Relaxed structures: P-3m1 CaMg2Bi2(0001) on I-42m Ag2BaGeS4(110)

4 cells of CaMg2Bi2(0001) on 2 of Ag2BaGeS4(110), with [1-100] along [001]; the film is strained by +1.8% and −2.4% in the plane and +0.3% along its normal. The learned potential PET-MAD placed the film on the substrate, for up to three pairs of terminations. DFT then relaxed up to 6 Å on each side of the interface, with the rest of the substrate held and the rest of the film rigid, and the same atoms of each slab alone.

The interface (20 Ag, 10 Ba, 24 Bi, 12 Ca, 10 Ge, 24 Mg and 40 S atoms), relaxed in r2SCAN+rVV10:
140
Lattice="5.1118 6.1553 0 -7.4117 6.1553 0 0 0 60.48" pbc="T T F"
S 1.585 2.249 7.523
S 0.435 8.405 7.523
Ag -4.413 6.502 7.671
Ag 1.849 6.502 7.671
S -1.505 2.795 9.353
S -2.655 8.951 9.353
Ge -4.862 9.136 9.373
Ge 1.4 9.136 9.373
Ba -1.085 6.091 9.529
Ba -2.235 12.246 9.529
S -4.194 5.138 9.591
S 2.068 5.138 9.591
S -5.674 8.227 11.253
S 0.588 8.227 11.253
Ag -0.881 2.728 11.798
Ag -2.031 8.884 11.798
Ag -4.02 6.48 11.94
Ag 2.242 6.48 11.94
S -1.937 5.157 12.454
S -3.087 11.313 12.454
Ge 0 0 14.264
S -0.608 2.131 14.264
Ba -3.706 3.078 14.264
Ba 2.556 3.078 14.264
S -5.205 5.949 14.264
S 1.056 5.949 14.264
Ge -1.15 6.155 14.264
S -1.758 8.286 14.264
S -1.949 5.193 16.093
S 4.313 5.193 16.093
Ag -0.575 3.078 16.672
Ag -4.281 6.155 16.672
Ag 1.981 6.155 16.672
Ag -1.725 9.233 16.672
S 1.757 2.115 17.252
S 0.607 8.271 17.252
Ba 0 0 19.081
S -1.499 2.871 19.081
Ge -3.706 3.078 19.081
Ge 2.556 3.078 19.081
S -4.314 5.209 19.081
S 1.948 5.209 19.081
Ba -1.15 6.155 19.081
S -2.65 9.027 19.081
S 1.757 2.115 20.91
S 0.607 8.271 20.91
Ag -0.575 3.078 21.49
Ag -4.281 6.155 21.49
Ag 1.981 6.155 21.49
Ag -1.725 9.233 21.49
S -1.949 5.193 22.069
S 4.313 5.193 22.069
Ge 0 0 23.898
S -0.608 2.131 23.898
Ba -3.706 3.078 23.898
Ba 2.556 3.078 23.898
S -5.205 5.949 23.898
S 1.056 5.949 23.898
Ge -1.15 6.155 23.898
S -1.758 8.286 23.898
S 4.25 5.148 25.704
S -1.967 5.2 25.72
Ag -4.437 6.061 26.335
Ag -1.504 9.526 26.284
Ag -0.401 3.297 26.363
Ag 1.726 5.871 26.42
S 0.565 8.245 26.825
S 1.893 2.307 26.857
Ba 4.951 6.194 28.522
Ge -3.663 3.101 28.6
S -4.351 5.215 28.716
Ba -1.311 6.257 28.72
S -1.465 3.002 28.765
Ge 2.496 3.117 28.836
S 1.843 5.258 28.993
S -2.712 9.215 29.114
S -5.832 7.85 30.237
S 0.527 8.291 30.379
Ag -4.071 6.357 31.404
Mg 1.494 6.091 31.484
Mg -2.524 9.068 31.664
Ag -0.396 3.809 31.941
Mg -3.377 3.739 31.972
Mg 0.801 1.321 32.593
Bi -1.476 6.368 32.658
Bi -0.762 10.899 33.131
Bi 2.403 3.623 33.196
Bi 3.125 7.761 33.23
Ca -4.009 6.89 34.897
Ca 0.379 8.438 35.006
Ca -0.34 3.856 35.054
Ca 4.124 5.392 35.159
Bi 0.715 1.306 36.889
Bi -3.029 4.373 36.861
Bi 1.373 5.917 36.886
Bi -2.314 8.955 36.858
Mg -1.992 1.836 37.882
Mg 2.417 3.375 37.882
Mg -5.698 4.914 37.882
Mg -1.289 6.453 37.882
Mg 0.681 1.275 39.846
Mg -3.025 4.353 39.846
Mg 1.384 5.892 39.846
Mg -2.322 8.97 39.846
Bi -2.005 1.815 40.846
Bi 2.404 3.354 40.846
Bi -5.71 4.893 40.846
Bi -1.301 6.432 40.846
Ca -0.305 3.864 42.703
Ca 4.104 5.403 42.703
Ca -4.011 6.941 42.703
Ca 0.398 8.48 42.703
Bi 0.693 1.297 44.558
Bi -3.013 4.374 44.558
Bi 1.396 5.913 44.558
Bi -2.31 8.991 44.558
Mg -1.992 1.836 45.558
Mg 2.417 3.375 45.558
Mg -5.698 4.914 45.558
Mg -1.289 6.453 45.558
Mg 0.681 1.275 47.522
Mg -3.025 4.353 47.522
Mg 1.384 5.892 47.522
Mg -2.322 8.97 47.522
Bi -2.005 1.815 48.522
Bi 2.404 3.354 48.522
Bi -5.71 4.893 48.522
Bi -1.301 6.432 48.522
Ca -0.292 3.872 50.391
Ca 4.117 5.411 50.391
Ca -3.998 6.95 50.391
Ca 0.411 8.488 50.391
Bi 0.698 1.299 52.369
Bi -3.008 4.377 52.369
Bi 1.401 5.915 52.369
Bi -2.305 8.993 52.369
Mg -1.984 1.845 52.999
Mg 2.425 3.384 52.999
Mg -5.69 4.923 52.999
Mg -1.281 6.462 52.999

The strained slab of P-3m1 CaMg2Bi2(0001) alone (24 Bi, 12 Ca and 24 Mg atoms), relaxed in r2SCAN+rVV10:
60
Lattice="5.1118 6.1553 0 -7.4117 6.1553 0 0 0 33.6" pbc="T T F"
Mg 0.653 1.259 6.506
Mg -3.051 4.337 6.505
Mg 1.359 5.88 6.502
Mg -2.35 8.955 6.506
Bi -2.023 1.804 7.144
Bi 2.383 3.344 7.134
Bi -5.729 4.881 7.136
Bi -1.32 6.419 7.136
Ca -0.327 3.837 9.114
Ca 4.077 5.375 9.112
Ca -4.035 6.913 9.113
Ca 0.372 8.454 9.112
Bi 0.678 1.281 10.979
Bi -3.029 4.358 10.979
Bi 1.38 5.898 10.979
Bi -2.326 8.975 10.978
Mg -2.004 1.825 11.981
Mg 2.405 3.364 11.981
Mg -5.71 4.903 11.981
Mg -1.301 6.441 11.981
Mg 0.669 1.264 13.945
Mg -3.036 4.342 13.945
Mg 1.372 5.881 13.945
Mg -2.333 8.958 13.945
Bi -2.016 1.804 14.945
Bi 2.393 3.343 14.945
Bi -5.722 4.882 14.945
Bi -1.313 6.421 14.945
Ca -0.316 3.853 16.802
Ca 4.093 5.391 16.802
Ca -4.022 6.93 16.802
Ca 0.387 8.469 16.802
Bi 0.681 1.286 18.657
Bi -3.025 4.363 18.657
Bi 1.384 5.902 18.657
Bi -2.322 8.98 18.657
Mg -2.004 1.825 19.657
Mg 2.405 3.364 19.657
Mg -5.71 4.903 19.657
Mg -1.301 6.441 19.657
Mg 0.669 1.264 21.621
Mg -3.036 4.342 21.621
Mg 1.372 5.881 21.621
Mg -2.333 8.958 21.621
Bi -2.016 1.804 22.621
Bi 2.393 3.343 22.621
Bi -5.722 4.882 22.621
Bi -1.313 6.421 22.621
Ca -0.303 3.861 24.49
Ca 4.105 5.399 24.49
Ca -4.009 6.938 24.49
Ca 0.4 8.477 24.49
Bi 0.687 1.288 26.468
Bi -3.019 4.365 26.468
Bi 1.39 5.904 26.468
Bi -2.316 8.982 26.468
Mg -1.996 1.834 27.098
Mg 2.413 3.373 27.098
Mg -5.702 4.912 27.098
Mg -1.293 6.451 27.098
